Relaxed crystal structures

Cu2Si (P63/mmc), relaxed in r2SCAN:
{"group": "P6_3/mmc", "cell": {"a": 4.054, "c": 5.175}, "sites": [["Cu", "2a", 0, 0, 0], ["Cu", "2c", "1/3", "2/3", 0.25], ["Si", "2d", "1/3", "2/3", 0.75]]}

Pt2Si (P63/mmc), relaxed in r2SCAN:
{"group": "P6_3/mmc", "cell": {"a": 4.029, "c": 6.39}, "sites": [["Pt", "2a", 0, 0, 0], ["Pt", "2c", "1/3", "2/3", 0.25], ["Si", "2d", "1/3", "2/3", 0.75]]}

CuAlSi (P63/mmc), relaxed in r2SCAN:
{"group": "P6_3/mmc", "cell": {"a": 4.129, "c": 5.634}, "sites": [["Al", "2a", 0, 0, 0], ["Cu", "2c", "1/3", "2/3", 0.25], ["Si", "2d", "1/3", "2/3", 0.75]]}

MgCuSi (P63/mmc), relaxed in r2SCAN:
{"group": "P6_3/mmc", "cell": {"a": 4.068, "c": 6.438}, "sites": [["Mg", "2a", 0, 0, 0], ["Cu", "2c", "1/3", "2/3", 0.25], ["Si", "2d", "1/3", "2/3", 0.75]]}

CuZnSi (P63/mmc), relaxed in r2SCAN:
{"group": "P6_3/mmc", "cell": {"a": 3.996, "c": 6.192}, "sites": [["Zn", "2a", 0, 0, 0], ["Cu", "2c", "1/3", "2/3", 0.25], ["Si", "2d", "1/3", "2/3", 0.75]]}

CuAgSi (P63/mmc), relaxed in r2SCAN:
{"group": "P6_3/mmc", "cell": {"a": 4.192, "c": 5.799}, "sites": [["Ag", "2a", 0, 0, 0], ["Cu", "2c", "1/3", "2/3", 0.25], ["Si", "2d", "1/3", "2/3", 0.75]]}

Al2Si (P63/mmc), relaxed in r2SCAN:
{"group": "P6_3/mmc", "cell": {"a": 4.476, "c": 5.4}, "sites": [["Al", "2a", 0, 0, 0], ["Al", "2c", "1/3", "2/3", 0.25], ["Si", "2d", "1/3", "2/3", 0.75]]}
